Relaxed structures from a DFT study of these cases:
- RuO4 adsorbed on a full inhibitor layer of HCOOH (bound by HCOOH → CHO2* + ½ H2; 6.7 per nm²) on bare Cu(111)
- the reaction [CO2]H* + RuO4 → [CO2]ORuO2(OH)* at a full inhibitor layer of HCOOH (bound by HCOOH → CHO2* + ½ H2; 6.7 per nm²) on bare Cu(111)
- the reaction RuO4 → RuO3* + O* at a full inhibitor layer of HCOOH (bound by HCOOH → CHO2* + ½ H2; 6.7 per nm²) on bare Cu(111)
- RuO4 adsorbed on a full inhibitor layer of HCOOH (bound by HCOOH → CHO2* + ½ H2; 6.7 per nm²), less one molecule per cell, on bare Cu(111)
- the reaction RuO4 → RuO3* + O* at a full inhibitor layer of HCOOH (bound by HCOOH → CHO2* + ½ H2; 6.7 per nm²), less one molecule per cell, on bare Cu(111)

They can include metastable forms and reference structures, such as a clean host or a free molecule. Learned potentials proposed many of the starting structures, and made any amorphous part.

A slab (C10Cu108H10O24Ru), relaxed in r2SCAN+rVV10 with the first 54 atoms held:
153
Lattice="13.0813 0 0 -6.5407 11.3288 0 0 0 25" pbc="T T F"
Cu 2.907 0 6
Cu 7.267 0 6
Cu 11.628 0 6
Cu 0.727 1.259 6
Cu 5.087 1.259 6
Cu 9.448 1.259 6
Cu -1.454 2.518 6
Cu 2.907 2.518 6
Cu 7.267 2.518 6
Cu 0.727 3.776 6
Cu 5.087 3.776 6
Cu 9.448 3.776 6
Cu -1.454 5.035 6
Cu 2.907 5.035 6
Cu 7.267 5.035 6
Cu -3.634 6.294 6
Cu 0.727 6.294 6
Cu 5.087 6.294 6
Cu -1.454 7.553 6
Cu 2.907 7.553 6
Cu 7.267 7.553 6
Cu -3.634 8.811 6
Cu 0.727 8.811 6
Cu 5.087 8.811 6
Cu -5.814 10.07 6
Cu -1.453 10.07 6
Cu 2.907 10.07 6
Cu 1.454 0 8.056
Cu 5.814 0 8.056
Cu 10.174 0 8.056
Cu -0.727 1.259 8.056
Cu 3.634 1.259 8.056
Cu 7.994 1.259 8.056
Cu 1.454 2.518 8.056
Cu 5.814 2.518 8.056
Cu 10.174 2.518 8.056
Cu -0.727 3.776 8.056
Cu 3.634 3.776 8.056
Cu 7.994 3.776 8.056
Cu -2.907 5.035 8.056
Cu 1.454 5.035 8.056
Cu 5.814 5.035 8.056
Cu -0.727 6.294 8.056
Cu 3.634 6.294 8.056
Cu 7.994 6.294 8.056
Cu -2.907 7.553 8.056
Cu 1.454 7.553 8.056
Cu 5.814 7.553 8.056
Cu -5.087 8.811 8.056
Cu -0.727 8.811 8.056
Cu 3.634 8.811 8.056
Cu -2.907 10.07 8.056
Cu 1.454 10.07 8.056
Cu 5.814 10.07 8.056
Cu 2.167 1.237 10.078
Cu 6.517 1.238 10.15
Cu 10.887 1.248 10.079
Cu -0.013 2.503 10.103
Cu 4.372 2.512 10.083
Cu 8.706 2.506 10.131
Cu 6.548 3.749 10.082
Cu 2.16 3.772 10.066
Cu 10.894 3.772 10.132
Cu -0.015 5.029 10.141
Cu 4.348 5.034 10.098
Cu 2.167 6.269 10.12
Cu 6.525 6.278 10.106
Cu 4.359 7.548 10.083
Cu 8.723 7.514 10.133
Cu -2.202 8.784 10.148
Cu 2.168 8.792 10.111
Cu 6.545 8.795 10.102
Cu -4.353 10.045 10.126
Cu -0.014 10.035 10.144
Cu 4.348 10.071 10.073
Cu -2.183 11.31 10.124
Cu 2.136 11.312 10.075
Cu 6.542 11.306 10.077
Cu 8.726 5.008 10.15
Cu -2.18 6.293 10.153
Cu -0.016 7.536 10.154
Cu 2.904 2.507 12.021
Cu 2.879 0.002 12.132
Cu 11.638 0.003 12.084
Cu 0.743 1.245 12.127
Cu 9.422 1.207 12.073
Cu 11.624 2.475 12.113
Cu 0.72 3.72 12.117
Cu 5.087 3.786 12.081
Cu 2.901 4.966 12.133
Cu 7.253 5.017 12.107
Cu 5.028 6.324 12.142
Cu 2.927 7.53 12.108
Cu 7.211 7.517 12.119
Cu 5.069 8.859 12.077
Cu 7.265 10.035 12.145
Cu -1.482 10.066 12.144
Cu 2.898 10.066 12.076
Cu 5.035 1.293 12.187
Cu 7.255 2.483 12.174
Cu 9.442 3.689 12.225
Cu -1.44 5.01 12.17
Cu 9.436 6.224 12.185
Cu 0.747 6.262 12.179
Cu -1.455 7.564 12.219
Cu -3.692 8.782 12.182
Cu 0.776 8.786 12.197
Cu 0.655 11.313 12.163
O 6.504 11.296 13.541
O 3.054 11.294 13.745
O 6.051 4.654 13.753
O 4.053 6.965 13.912
O 2.664 0.413 14.049
O 0.969 3.466 14.028
O 3.064 4.275 14.001
O 7.397 0.01 14.143
O 4.58 1.581 14.095
O 11.59 2.133 14.057
O -1.486 5.102 14.111
O 9.541 6.012 14.133
O 1.063 6.362 14.117
O 7.178 7.453 14.066
O 1.39 8.584 14.108
O -4.119 8.814 14.103
O 4.894 9.032 14.054
O -1.559 10.084 14.082
O 7.063 2.704 14.156
O 9.607 3.162 14.157
O -1.404 7.853 14.183
C 6.502 3.735 14.531
C 2.029 11.305 14.523
C 3.591 1.027 14.635
C 2.034 3.828 14.577
C 4.5 7.964 14.559
C 8.105 8.071 14.647
C 10.595 2.593 14.674
C -2.491 5.588 14.679
C 1.298 7.456 14.668
C -1.52 8.995 14.692
Ru 12.898 0.142 15.378
H 6.363 3.909 15.606
H 2.254 11.288 15.597
H 3.507 1.106 15.729
H 2.082 3.722 15.67
H 4.524 7.875 15.654
H 8.166 7.962 15.735
H 10.595 2.466 15.765
H -2.462 5.627 15.778
H 1.451 7.438 15.758
H -1.581 9.043 15.79
O 11.307 0.077 15.975
O 0.631 1.501 15.987
O 7.149 10.108 16.029

A slab (C10Cu108H10O24Ru, net moment 1 μB), relaxed in r2SCAN+rVV10 with the first 54 atoms held:
153
Lattice="13.0813 0 0 -6.5407 11.3288 0 0 0 25" pbc="T T F"
Cu 2.907 0 6
Cu 7.267 0 6
Cu 11.628 0 6
Cu 0.727 1.259 6
Cu 5.087 1.259 6
Cu 9.448 1.259 6
Cu -1.454 2.518 6
Cu 2.907 2.518 6
Cu 7.267 2.518 6
Cu 0.727 3.776 6
Cu 5.087 3.776 6
Cu 9.448 3.776 6
Cu -1.454 5.035 6
Cu 2.907 5.035 6
Cu 7.267 5.035 6
Cu -3.634 6.294 6
Cu 0.727 6.294 6
Cu 5.087 6.294 6
Cu -1.454 7.553 6
Cu 2.907 7.553 6
Cu 7.267 7.553 6
Cu -3.634 8.811 6
Cu 0.727 8.811 6
Cu 5.087 8.811 6
Cu -5.814 10.07 6
Cu -1.453 10.07 6
Cu 2.907 10.07 6
Cu 1.454 0 8.056
Cu 5.814 0 8.056
Cu 10.174 0 8.056
Cu -0.727 1.259 8.056
Cu 3.634 1.259 8.056
Cu 7.994 1.259 8.056
Cu 1.454 2.518 8.056
Cu 5.814 2.518 8.056
Cu 10.174 2.518 8.056
Cu -0.727 3.776 8.056
Cu 3.634 3.776 8.056
Cu 7.994 3.776 8.056
Cu -2.907 5.035 8.056
Cu 1.454 5.035 8.056
Cu 5.814 5.035 8.056
Cu -0.727 6.294 8.056
Cu 3.634 6.294 8.056
Cu 7.994 6.294 8.056
Cu -2.907 7.553 8.056
Cu 1.454 7.553 8.056
Cu 5.814 7.553 8.056
Cu -5.087 8.811 8.056
Cu -0.727 8.811 8.056
Cu 3.634 8.811 8.056
Cu -2.907 10.07 8.056
Cu 1.454 10.07 8.056
Cu 5.814 10.07 8.056
Cu 2.164 1.236 10.079
Cu 6.518 1.239 10.149
Cu 10.888 1.248 10.081
Cu -0.012 2.502 10.106
Cu 4.373 2.51 10.08
Cu 8.705 2.507 10.13
Cu 6.547 3.749 10.083
Cu 2.161 3.772 10.066
Cu 10.895 3.769 10.134
Cu -0.016 5.029 10.141
Cu 4.346 5.034 10.098
Cu 2.167 6.268 10.121
Cu 6.525 6.279 10.106
Cu 4.36 7.548 10.082
Cu 8.723 7.513 10.133
Cu -2.202 8.784 10.147
Cu 2.168 8.791 10.111
Cu 6.547 8.796 10.103
Cu -4.356 10.043 10.128
Cu -0.013 10.035 10.143
Cu 4.348 10.073 10.072
Cu -2.184 11.309 10.122
Cu 2.136 11.312 10.075
Cu 6.543 11.304 10.08
Cu 8.725 5.007 10.15
Cu -2.18 6.292 10.153
Cu -0.016 7.535 10.154
Cu 2.904 2.506 12.018
Cu 2.884 -0.001 12.127
Cu 11.635 0.003 12.086
Cu 0.747 1.246 12.136
Cu 9.422 1.21 12.072
Cu 11.625 2.475 12.125
Cu 0.721 3.721 12.114
Cu 5.085 3.784 12.08
Cu 2.901 4.964 12.137
Cu 7.253 5.017 12.106
Cu 5.03 6.322 12.141
Cu 2.927 7.528 12.109
Cu 7.212 7.516 12.12
Cu 5.067 8.858 12.07
Cu -1.48 10.064 12.141
Cu 2.898 10.067 12.076
Cu 5.037 1.293 12.184
Cu 7.254 2.485 12.176
Cu 9.443 3.689 12.225
Cu -1.44 5.01 12.172
Cu 9.435 6.223 12.187
Cu 0.747 6.262 12.18
Cu -1.455 7.562 12.219
Cu -3.69 8.78 12.181
Cu 0.777 8.786 12.197
Cu 7.266 10.03 12.159
Cu 0.655 11.314 12.161
O 6.504 11.302 13.505
O 6.049 4.662 13.749
O 3.047 11.298 13.738
O 4.044 6.961 13.904
O 2.678 0.414 14.032
O 0.968 3.471 14.022
O 3.062 4.282 14.007
O 4.868 9.035 14.036
O 7.391 0.017 14.141
O 4.588 1.591 14.089
O 11.59 2.126 14.082
O -1.491 5.102 14.111
O 9.534 6.008 14.134
O 1.058 6.364 14.116
O 7.172 7.478 14.065
O 1.387 8.586 14.107
O -4.104 8.812 14.097
O -1.553 10.083 14.078
O 7.064 2.715 14.158
O 9.609 3.159 14.156
O -1.404 7.852 14.181
C 6.496 3.744 14.53
C 4.485 7.967 14.546
C 2.024 11.31 14.52
C 3.598 1.033 14.624
C 2.031 3.832 14.577
C 8.1 8.097 14.646
C 10.588 2.59 14.687
C -2.496 5.587 14.679
C 1.293 7.458 14.668
C -1.521 8.994 14.689
Ru 12.85 0.219 15.37
H 6.346 3.915 15.603
H 4.512 7.884 15.641
H 2.253 11.292 15.592
H 3.505 1.112 15.716
H 2.072 3.721 15.67
H 8.148 8.005 15.735
H 10.572 2.464 15.778
H -2.466 5.627 15.777
H 1.443 7.441 15.758
H -1.586 9.044 15.785
O 11.268 0.067 15.973
O 0.673 1.52 15.971
O 7.11 10.147 15.961

A slab (C10Cu108H10O24Ru), relaxed in r2SCAN+rVV10 with the first 54 atoms held:
153
Lattice="13.0813 0 0 -6.5407 11.3288 0 0 0 25" pbc="T T F"
Cu 2.907 0 6
Cu 7.267 0 6
Cu 11.628 0 6
Cu 0.727 1.259 6
Cu 5.087 1.259 6
Cu 9.448 1.259 6
Cu -1.454 2.518 6
Cu 2.907 2.518 6
Cu 7.267 2.518 6
Cu 0.727 3.776 6
Cu 5.087 3.776 6
Cu 9.448 3.776 6
Cu -1.454 5.035 6
Cu 2.907 5.035 6
Cu 7.267 5.035 6
Cu -3.634 6.294 6
Cu 0.727 6.294 6
Cu 5.087 6.294 6
Cu -1.454 7.553 6
Cu 2.907 7.553 6
Cu 7.267 7.553 6
Cu -3.634 8.811 6
Cu 0.727 8.811 6
Cu 5.087 8.811 6
Cu -5.814 10.07 6
Cu -1.453 10.07 6
Cu 2.907 10.07 6
Cu 1.454 0 8.056
Cu 5.814 0 8.056
Cu 10.174 0 8.056
Cu -0.727 1.259 8.056
Cu 3.634 1.259 8.056
Cu 7.994 1.259 8.056
Cu 1.454 2.518 8.056
Cu 5.814 2.518 8.056
Cu 10.174 2.518 8.056
Cu -0.727 3.776 8.056
Cu 3.634 3.776 8.056
Cu 7.994 3.776 8.056
Cu -2.907 5.035 8.056
Cu 1.454 5.035 8.056
Cu 5.814 5.035 8.056
Cu -0.727 6.294 8.056
Cu 3.634 6.294 8.056
Cu 7.994 6.294 8.056
Cu -2.907 7.553 8.056
Cu 1.454 7.553 8.056
Cu 5.814 7.553 8.056
Cu -5.087 8.811 8.056
Cu -0.727 8.811 8.056
Cu 3.634 8.811 8.056
Cu -2.907 10.07 8.056
Cu 1.454 10.07 8.056
Cu 5.814 10.07 8.056
Cu -6.523 11.314 10.036
Cu 2.163 1.237 10.068
Cu 10.892 1.252 10.069
Cu 0.003 2.493 10.074
Cu 4.352 2.51 10.103
Cu 8.706 2.505 10.138
Cu 6.54 3.742 10.085
Cu 2.168 3.774 10.067
Cu 10.898 3.769 10.127
Cu -0.012 5.023 10.14
Cu 4.346 5.038 10.105
Cu 2.173 6.279 10.123
Cu 6.527 6.271 10.103
Cu 8.728 7.518 10.139
Cu 4.36 7.556 10.084
Cu 2.171 8.805 10.123
Cu 6.547 8.783 10.088
Cu -4.341 10.049 10.116
Cu 4.353 10.082 10.078
Cu -2.207 11.316 10.149
Cu 2.141 11.318 10.086
Cu 6.512 1.237 10.153
Cu 8.728 5.003 10.157
Cu -2.18 6.293 10.153
Cu -0.013 7.541 10.151
Cu -2.198 8.786 10.15
Cu -0.019 10.043 10.152
Cu 2.857 2.493 12.024
Cu 11.738 0.046 12.062
Cu 9.469 1.207 12.086
Cu -1.409 2.488 12.062
Cu 0.722 3.72 12.075
Cu 5.075 3.782 12.089
Cu 7.249 5.01 12.107
Cu 5.034 6.332 12.136
Cu 7.225 7.508 12.112
Cu 2.936 7.554 12.116
Cu 5.084 8.882 12.08
Cu 7.272 9.999 12.094
Cu 2.94 10.103 12.096
Cu 2.776 0.042 12.17
Cu 5.008 1.293 12.187
Cu 7.259 2.48 12.177
Cu 9.458 3.678 12.244
Cu -1.427 5.008 12.171
Cu 2.904 4.973 12.16
Cu 9.439 6.212 12.195
Cu 0.749 6.264 12.163
Cu -1.456 7.568 12.215
Cu -3.69 8.783 12.197
Cu 0.788 8.801 12.204
Cu -1.503 10.082 12.151
Cu 0.666 11.318 12.171
O 0.343 0.309 12.875
O 1.432 2.869 13.796
O 6.012 4.635 13.762
O 3.095 11.324 13.799
O 4.041 7.02 13.888
O 11.768 2.206 13.993
O 7.424 0.018 14.138
O 2.756 0.403 14.122
O 4.676 1.557 14.128
O 2.967 4.455 14.144
O -1.485 5.08 14.118
O 9.529 5.965 14.144
O 1 6.336 14.1
O 7.17 7.453 14.062
O 1.368 8.554 14.117
O -4.144 8.838 14.125
O 4.916 9.073 14.063
O -1.543 10.068 14.089
O 7.133 2.743 14.159
O 9.707 3.043 14.165
O -1.439 7.835 14.179
C 8.591 0.006 14.547
Cu 0.584 1.056 14.542
C 6.533 3.752 14.538
C 2.173 3.609 14.559
C 4.499 8.007 14.55
C 3.725 0.974 14.695
C 10.747 2.551 14.652
C -2.497 5.552 14.688
C 1.255 7.42 14.663
C 8.05 8.124 14.658
C -1.527 8.975 14.694
H 8.782 0.009 15.627
H 2.075 3.422 15.636
H 6.42 3.934 15.614
H 4.509 7.899 15.644
H 10.786 2.391 15.737
H 3.704 0.991 15.794
H -2.469 5.586 15.787
H 1.402 7.387 15.754
H 8.029 8.104 15.755
H -1.584 9.02 15.792
O 0.636 1.425 16.318
Ru 6.294 11.194 16.532
O 11.165 0.025 16.689
O 7.238 9.895 17.032

A slab (C10Cu108H10O24Ru), relaxed in r2SCAN+rVV10 with the first 54 atoms held:
153
Lattice="13.0813 0 0 -6.5407 11.3288 0 0 0 25" pbc="T T F"
Cu 2.907 0 6
Cu 7.267 0 6
Cu 11.628 0 6
Cu 0.727 1.259 6
Cu 5.087 1.259 6
Cu 9.448 1.259 6
Cu -1.454 2.518 6
Cu 2.907 2.518 6
Cu 7.267 2.518 6
Cu 0.727 3.776 6
Cu 5.087 3.776 6
Cu 9.448 3.776 6
Cu -1.454 5.035 6
Cu 2.907 5.035 6
Cu 7.267 5.035 6
Cu -3.634 6.294 6
Cu 0.727 6.294 6
Cu 5.087 6.294 6
Cu -1.454 7.553 6
Cu 2.907 7.553 6
Cu 7.267 7.553 6
Cu -3.634 8.811 6
Cu 0.727 8.811 6
Cu 5.087 8.811 6
Cu -5.814 10.07 6
Cu -1.453 10.07 6
Cu 2.907 10.07 6
Cu 1.454 0 8.056
Cu 5.814 0 8.056
Cu 10.174 0 8.056
Cu -0.727 1.259 8.056
Cu 3.634 1.259 8.056
Cu 7.994 1.259 8.056
Cu 1.454 2.518 8.056
Cu 5.814 2.518 8.056
Cu 10.174 2.518 8.056
Cu -0.727 3.776 8.056
Cu 3.634 3.776 8.056
Cu 7.994 3.776 8.056
Cu -2.907 5.035 8.056
Cu 1.454 5.035 8.056
Cu 5.814 5.035 8.056
Cu -0.727 6.294 8.056
Cu 3.634 6.294 8.056
Cu 7.994 6.294 8.056
Cu -2.907 7.553 8.056
Cu 1.454 7.553 8.056
Cu 5.814 7.553 8.056
Cu -5.087 8.811 8.056
Cu -0.727 8.811 8.056
Cu 3.634 8.811 8.056
Cu -2.907 10.07 8.056
Cu 1.454 10.07 8.056
Cu 5.814 10.07 8.056
Cu 13.064 0.002 10.09
Cu 2.164 1.244 10.064
Cu 6.55 1.233 10.12
Cu 10.879 1.246 10.077
Cu 0.013 2.497 10.076
Cu 4.326 2.497 10.106
Cu 8.702 2.512 10.127
Cu 2.182 3.747 10.126
Cu 6.517 3.731 10.072
Cu 10.9 3.765 10.096
Cu 0.007 5.011 10.142
Cu 4.329 5.027 10.09
Cu 8.692 5.024 10.074
Cu -2.172 6.276 10.14
Cu 6.518 6.302 10.062
Cu 8.723 7.524 10.102
Cu 4.347 7.571 10.101
Cu -2.199 8.783 10.138
Cu 6.553 8.828 10.138
Cu -4.368 10.05 10.071
Cu 4.351 10.078 10.139
Cu -2.156 11.287 10.082
Cu 2.18 11.32 10.133
Cu 2.178 6.292 10.156
Cu -0.018 7.537 10.163
Cu 2.173 8.802 10.174
Cu 0.011 10.033 10.151
Cu -1.42 2.514 12.025
Cu 7.188 5.019 12.027
Cu -3.562 11.271 12.041
Cu 11.637 0.056 12.129
Cu 5.122 1.223 12.075
Cu 0.734 3.69 12.121
Cu 5.033 3.745 12.072
Cu 9.404 3.805 12.1
Cu 5.043 6.314 12.064
Cu 9.397 6.252 12.128
Cu 7.225 7.5 12.109
Cu -3.741 8.793 12.133
Cu 5.156 8.883 12.131
Cu -1.459 10.028 12.14
Cu 9.442 1.324 12.159
Cu 2.796 2.365 12.174
Cu 7.25 2.514 12.187
Cu -1.424 4.969 12.17
Cu 2.901 4.969 12.173
Cu 0.718 6.252 12.162
Cu -1.54 7.517 12.217
Cu 2.964 7.547 12.208
Cu 0.732 8.759 12.23
Cu 2.923 10.109 12.193
Cu -5.816 10.252 12.177
Cu 0.724 11.318 12.162
O 1.458 0.536 12.943
O 11.928 1.359 13.747
O 4.201 1.86 13.694
O 5.926 4.712 13.709
O 9.281 5.007 13.857
O 1.229 3.162 13.991
O -4.52 9.129 13.994
O 7.359 0.036 14.101
O 9.78 1.854 14.121
O 2.939 4.604 14.142
O 0.723 6.255 14.101
O 7.431 7.199 14.064
O 3.473 7.446 14.124
O 5.207 8.872 14.072
O -1.76 9.993 14.066
O 2.843 10.389 14.127
O 7.099 2.865 14.182
O -1.605 4.676 14.151
O -1.963 7.752 14.163
O 0.78 8.496 14.188
C 10.947 1.692 14.511
C 6.496 3.893 14.517
C 2.084 3.865 14.649
C -2.758 4.86 14.578
C 7.977 8.188 14.604
Cu 1.087 1.133 14.666
C 0.786 7.352 14.704
C 4.348 8.172 14.661
C -1.948 8.908 14.668
C 1.828 10.89 14.675
C 4.145 1.33 14.88
H 5.117 1.028 15.294
O 3.108 1.189 15.518
H 11.196 1.858 15.564
H 6.422 4.145 15.583
H 2.052 3.751 15.738
H 10.169 4.886 15.665
H 7.948 8.255 15.7
H 0.841 7.304 15.801
H 4.372 8.189 15.759
H -2.117 8.977 15.752
H 1.836 10.927 15.773
O 0.492 1.461 16.349
O 4.998 10.727 16.425
Ru 6.646 11.055 16.548
O -5.276 10.096 17.297

A slab (C10Cu108H10O24Ru), relaxed in r2SCAN+rVV10 with the first 54 atoms held:
153
Lattice="13.0813 0 0 -6.5407 11.3288 0 0 0 25" pbc="T T F"
Cu 2.907 0 6
Cu 7.267 0 6
Cu 11.628 0 6
Cu 0.727 1.259 6
Cu 5.087 1.259 6
Cu 9.448 1.259 6
Cu -1.454 2.518 6
Cu 2.907 2.518 6
Cu 7.267 2.518 6
Cu 0.727 3.776 6
Cu 5.087 3.776 6
Cu 9.448 3.776 6
Cu -1.454 5.035 6
Cu 2.907 5.035 6
Cu 7.267 5.035 6
Cu -3.634 6.294 6
Cu 0.727 6.294 6
Cu 5.087 6.294 6
Cu -1.454 7.553 6
Cu 2.907 7.553 6
Cu 7.267 7.553 6
Cu -3.634 8.811 6
Cu 0.727 8.811 6
Cu 5.087 8.811 6
Cu -5.814 10.07 6
Cu -1.453 10.07 6
Cu 2.907 10.07 6
Cu 1.454 0 8.056
Cu 5.814 0 8.056
Cu 10.174 0 8.056
Cu -0.727 1.259 8.056
Cu 3.634 1.259 8.056
Cu 7.994 1.259 8.056
Cu 1.454 2.518 8.056
Cu 5.814 2.518 8.056
Cu 10.174 2.518 8.056
Cu -0.727 3.776 8.056
Cu 3.634 3.776 8.056
Cu 7.994 3.776 8.056
Cu -2.907 5.035 8.056
Cu 1.454 5.035 8.056
Cu 5.814 5.035 8.056
Cu -0.727 6.294 8.056
Cu 3.634 6.294 8.056
Cu 7.994 6.294 8.056
Cu -2.907 7.553 8.056
Cu 1.454 7.553 8.056
Cu 5.814 7.553 8.056
Cu -5.087 8.811 8.056
Cu -0.727 8.811 8.056
Cu 3.634 8.811 8.056
Cu -2.907 10.07 8.056
Cu 1.454 10.07 8.056
Cu 5.814 10.07 8.056
Cu 2.163 1.24 10.141
Cu 6.52 1.23 10.142
Cu 10.888 1.251 10.069
Cu -0.021 2.496 10.121
Cu 4.353 2.502 10.11
Cu 8.722 2.507 10.119
Cu 6.536 3.733 10.086
Cu 2.15 3.753 10.085
Cu 10.892 3.776 10.109
Cu -0.011 5.018 10.139
Cu 4.353 5.014 10.113
Cu 8.689 5.03 10.091
Cu -2.182 6.292 10.136
Cu 2.175 6.258 10.092
Cu 6.506 6.272 10.096
Cu -0.002 7.529 10.137
Cu 4.361 7.541 10.08
Cu 8.714 7.536 10.127
Cu -2.18 8.786 10.128
Cu 2.167 8.81 10.091
Cu 6.532 8.801 10.107
Cu -4.345 10.046 10.141
Cu -0.01 10.039 10.147
Cu 4.349 10.056 10.071
Cu -6.525 11.308 10.093
Cu -2.19 11.299 10.139
Cu 2.144 11.317 10.083
Cu 2.901 7.541 12.044
Cu 5.108 11.316 12.036
Cu 9.443 1.225 12.092
Cu 2.881 2.509 12.109
Cu 7.304 2.46 12.143
Cu 11.546 2.494 12.119
Cu 0.673 3.696 12.149
Cu 5.113 3.75 12.128
Cu 9.399 3.788 12.121
Cu 2.896 4.974 12.114
Cu 7.183 5.021 12.091
Cu 9.402 6.261 12.143
Cu 7.18 7.474 12.082
Cu 5.05 8.847 12.109
Cu 2.914 10.081 12.09
Cu 7.25 10.059 12.126
Cu 0.659 1.225 12.197
Cu 5.052 1.261 12.158
Cu -1.432 5.016 12.153
Cu 0.772 6.233 12.156
Cu 4.984 6.315 12.168
Cu -1.418 7.512 12.192
Cu -3.589 8.755 12.161
Cu 0.786 8.774 12.183
Cu -1.46 10.036 12.165
Cu -3.677 11.327 12.187
Cu 0.683 11.295 12.173
O 9.663 0.011 13.791
O 3.042 3.77 13.833
O 6.132 4.433 13.828
O 9.29 5.03 13.846
O 4.363 6.697 14.038
O 4.71 8.918 14.041
O 4.824 1.381 14.102
O 11.242 2.355 14.076
O 7.511 2.695 14.125
O 0.839 3.523 14.13
O -1.57 5.054 14.123
O 1.255 6.267 14.076
O 7.218 7.508 14.081
O -1.203 7.698 14.136
O 1.556 8.492 14.055
O -5.604 9.733 14.113
O -1.421 9.927 14.114
O 2.879 0.268 14.184
O -3.813 8.392 14.221
C 8.01 8.488 14.175
O 0.916 11.277 14.151
O -0.164 0.897 14.252
C 2.086 11.299 14.546
C 6.816 3.634 14.55
C 1.991 3.692 14.561
C -2.725 5.068 14.559
C 1.49 7.366 14.622
C 4.557 7.811 14.603
C 3.911 0.808 14.72
C 11.99 1.628 14.743
C -1.303 8.82 14.684
H 2.142 3.761 15.644
H 6.777 3.812 15.632
H -2.877 5.117 15.645
Ru -5.444 11.099 15.637
H 2.281 11.285 15.626
H 1.668 7.352 15.708
H 4.567 7.811 15.703
H 3.958 0.772 15.813
H 11.853 1.583 15.829
H -1.279 8.836 15.785
H -3.732 9.525 15.958
O 1.668 1.265 16.207
O 6.245 10.461 16.341
O -4.203 10.049 16.629

A slab (C10Cu108H10O24Ru), relaxed in r2SCAN+rVV10 with the first 54 atoms held:
153
Lattice="13.0813 0 0 -6.5407 11.3288 0 0 0 25" pbc="T T F"
Cu 2.907 0 6
Cu 7.267 0 6
Cu 11.628 0 6
Cu 0.727 1.259 6
Cu 5.087 1.259 6
Cu 9.448 1.259 6
Cu -1.454 2.518 6
Cu 2.907 2.518 6
Cu 7.267 2.518 6
Cu 0.727 3.776 6
Cu 5.087 3.776 6
Cu 9.448 3.776 6
Cu -1.454 5.035 6
Cu 2.907 5.035 6
Cu 7.267 5.035 6
Cu -3.634 6.294 6
Cu 0.727 6.294 6
Cu 5.087 6.294 6
Cu -1.454 7.553 6
Cu 2.907 7.553 6
Cu 7.267 7.553 6
Cu -3.634 8.811 6
Cu 0.727 8.811 6
Cu 5.087 8.811 6
Cu -5.814 10.07 6
Cu -1.453 10.07 6
Cu 2.907 10.07 6
Cu 1.454 0 8.056
Cu 5.814 0 8.056
Cu 10.174 0 8.056
Cu -0.727 1.259 8.056
Cu 3.634 1.259 8.056
Cu 7.994 1.259 8.056
Cu 1.454 2.518 8.056
Cu 5.814 2.518 8.056
Cu 10.174 2.518 8.056
Cu -0.727 3.776 8.056
Cu 3.634 3.776 8.056
Cu 7.994 3.776 8.056
Cu -2.907 5.035 8.056
Cu 1.454 5.035 8.056
Cu 5.814 5.035 8.056
Cu -0.727 6.294 8.056
Cu 3.634 6.294 8.056
Cu 7.994 6.294 8.056
Cu -2.907 7.553 8.056
Cu 1.454 7.553 8.056
Cu 5.814 7.553 8.056
Cu -5.087 8.811 8.056
Cu -0.727 8.811 8.056
Cu 3.634 8.811 8.056
Cu -2.907 10.07 8.056
Cu 1.454 10.07 8.056
Cu 5.814 10.07 8.056
Cu 2.164 1.24 10.14
Cu 6.519 1.23 10.142
Cu 10.888 1.25 10.068
Cu -0.021 2.496 10.12
Cu 4.354 2.502 10.11
Cu 8.721 2.506 10.119
Cu 6.536 3.732 10.085
Cu 2.15 3.753 10.084
Cu 10.892 3.774 10.11
Cu -0.011 5.018 10.139
Cu 4.353 5.014 10.112
Cu 8.69 5.029 10.091
Cu -2.182 6.291 10.137
Cu 2.175 6.258 10.091
Cu 6.506 6.271 10.095
Cu -0.002 7.529 10.138
Cu 4.361 7.541 10.08
Cu 8.713 7.534 10.126
Cu -2.18 8.786 10.127
Cu 2.166 8.81 10.092
Cu 6.531 8.801 10.108
Cu -4.347 10.046 10.142
Cu -0.011 10.039 10.148
Cu 4.347 10.055 10.07
Cu -6.525 11.306 10.092
Cu -2.191 11.299 10.139
Cu 2.144 11.316 10.083
Cu 2.9 7.542 12.044
Cu 5.108 11.315 12.033
Cu 9.443 1.225 12.092
Cu 2.882 2.51 12.108
Cu 7.304 2.46 12.144
Cu 11.55 2.491 12.121
Cu 5.114 3.75 12.127
Cu 9.401 3.786 12.121
Cu 2.896 4.976 12.112
Cu 7.184 5.02 12.09
Cu 9.402 6.26 12.142
Cu 7.18 7.474 12.082
Cu 5.049 8.848 12.111
Cu 2.913 10.081 12.091
Cu 7.249 10.058 12.132
Cu 0.662 1.224 12.191
Cu 5.051 1.261 12.159
Cu 0.675 3.696 12.151
Cu -1.432 5.014 12.154
Cu 0.771 6.233 12.157
Cu 4.984 6.315 12.167
Cu -1.419 7.512 12.192
Cu -3.591 8.755 12.155
Cu 0.785 8.774 12.184
Cu -1.463 10.036 12.166
Cu -3.678 11.327 12.188
Cu 0.681 11.295 12.173
O 9.66 0.017 13.793
O 3.049 3.774 13.832
O 6.133 4.436 13.828
O 9.29 5.029 13.847
O 4.357 6.698 14.036
O 4.706 8.92 14.045
O 4.826 1.384 14.106
O 11.274 2.339 14.081
O 7.51 2.697 14.126
O 0.848 3.528 14.133
O -1.569 5.047 14.124
O 1.252 6.27 14.077
O 7.207 7.511 14.084
O -1.209 7.701 14.137
O 1.549 8.497 14.058
O -5.612 9.734 14.139
O -1.434 9.929 14.115
O 2.869 0.295 14.194
O -3.821 8.389 14.207
C 8.001 8.487 14.179
O 0.913 11.277 14.15
O -0.114 0.901 14.259
C 2.082 11.303 14.547
C 6.817 3.637 14.55
C 2 3.698 14.562
C -2.725 5.066 14.561
C 1.484 7.369 14.624
C 4.55 7.811 14.604
C 3.908 0.826 14.728
C -1.313 8.822 14.685
C 12.031 1.627 14.751
H 2.152 3.769 15.644
H 6.78 3.817 15.632
H -2.877 5.117 15.647
Ru -5.413 11.115 15.637
H 2.276 11.288 15.627
H 1.661 7.355 15.71
H 4.555 7.808 15.703
H 3.956 0.793 15.821
H 11.899 1.585 15.838
H -1.289 8.838 15.786
H -3.71 9.507 15.903
O 1.668 1.271 16.287
O 6.287 10.544 16.437
O -4.149 10.037 16.589
